Relaxed crystal structures

InSiS3 (R-3), relaxed in HSE06:
{"group": "R-3", "cell": {"a": 6.219, "c": 21.938}, "sites": [["In", "6c", 0, 0, 0.3335], ["Si", "6c", 0, 0, 0.0513], ["S", "18f", 0.3322, 0.0003, 0.0762]]}
